Relaxed point defects in CsBaSb (Pnma)

Each is one defect in a periodic cell, named by the atoms that it adds and removes. Nearby atoms may have rearranged, and its site needn't be the most stable one. Unless it was free, the lattice is the bulk crystal's, which may come from another functional.

Cs in place of one Ba atom (Ba31Cs33Sb32, charge -1), relaxed in r2SCAN+rVV10:
96
Lattice="9.6923 -11.6629 10.027 -9.6923 -11.6629 10.027 9.6923 -11.6629 -10.027" pbc="T T T"
Ba 8.264 -13.094 -5.849
Ba 11.188 -16.07 -4.159
Sb 7.711 -16.03 -4.021
Sb 7.545 -10.205 -4.04
Cs 4.801 -18.944 -3.264
Cs 4.787 -13.111 -3.278
Cs 4.788 -7.299 -3.278
Cs 14.482 -18.95 -3.247
Cs 9.681 -12.991 -1.81
Cs 9.643 -18.949 -1.745
Sb 2.855 -21.868 -0.979
Sb 12.568 -21.867 -0.975
Sb 2.874 -16.005 -1.016
Sb 12.558 -16.04 -0.978
Sb 2.816 -10.204 -0.966
Sb 2.875 -4.405 -1.02
Ba 6.358 -16.019 -0.857
Ba 6.302 -10.205 -0.859
Ba 6.338 -21.869 -0.844
Ba 16.059 -21.868 -0.827
Ba 3.386 -18.916 0.806
Ba 13.066 -18.946 0.86
Ba 3.373 -13.119 0.86
Ba 3.375 -7.289 0.859
Sb 6.867 -18.949 0.974
Sb 6.865 -13.113 0.983
Cs 0.089 -16.024 1.739
Cs 9.77 -16.028 1.747
Cs 0.088 -4.385 1.737
Cs 9.765 -21.867 1.759
Cs 0.082 -10.203 1.796
Cs 0.167 -21.868 1.87
Cs 14.599 -21.867 3.236
Cs 4.817 -21.869 3.267
Cs 4.921 -16.03 3.257
Cs 4.925 -10.204 3.263
Sb 2.026 -24.979 3.909
Sb 2.03 -18.756 3.909
Sb 11.667 -24.773 4.021
Sb 11.665 -18.963 4.02
Sb 2.017 -13.088 4.034
Sb 2.018 -7.318 4.035
Ba 8.179 -24.778 4.167
Ba -1.425 -18.979 4.179
Ba 8.178 -18.957 4.166
Ba -1.464 -13.124 4.177
Ba 8.208 -13.125 4.168
Ba -1.463 -7.285 4.176
Ba 11.173 -27.681 5.864
Cs 1.67 -21.87 5.886
Ba 11.167 -21.868 5.874
Ba 11.172 -16.055 5.862
Ba 1.497 -16.001 5.868
Ba 1.497 -10.204 5.886
Sb 7.692 -27.693 6.01
Sb 7.662 -21.867 5.995
Sb -1.98 -16.043 6.005
Sb 7.69 -16.041 6.007
Sb -1.985 -10.205 6.01
Sb 7.705 -10.204 6.011
Cs 4.678 -24.72 6.782
Cs 4.678 -19.016 6.783
Cs -4.891 -13.13 6.763
Cs 4.79 -13.122 6.78
Cs -0.01 -19.082 8.218
Cs 9.645 -30.614 8.295
Cs 9.62 -24.786 8.278
Cs 9.621 -18.949 8.278
Cs -0.049 -13.124 8.282
Cs 9.645 -13.122 8.295
Sb 2.863 -16.032 9.05
Ba 6.344 -27.694 9.187
Ba 6.379 -21.868 9.228
Ba -3.334 -16.055 9.169
Ba 6.342 -16.043 9.185
Sb 2.961 -21.865 9.306
Ba -6.307 -13.158 10.832
Ba 3.394 -24.819 10.945
Ba 3.394 -18.915 10.947
Ba 3.374 -13.124 10.887
Sb 6.856 -30.614 11.028
Sb 6.877 -24.802 11.043
Sb -2.825 -18.96 11.007
Sb 6.878 -18.933 11.042
Sb -2.825 -13.127 11.002
Sb 6.856 -13.123 11.026
Cs 0.079 -21.866 11.825
Cs 0.077 -16.043 11.774
Cs 4.946 -27.733 13.315
Cs 4.9 -21.867 13.273
Cs -4.771 -16.042 13.284
Cs 4.945 -16.001 13.314
Sb 1.992 -24.794 14.099
Sb 1.991 -18.942 14.102
Ba -1.485 -18.945 14.196
Ba 1.492 -21.868 15.909
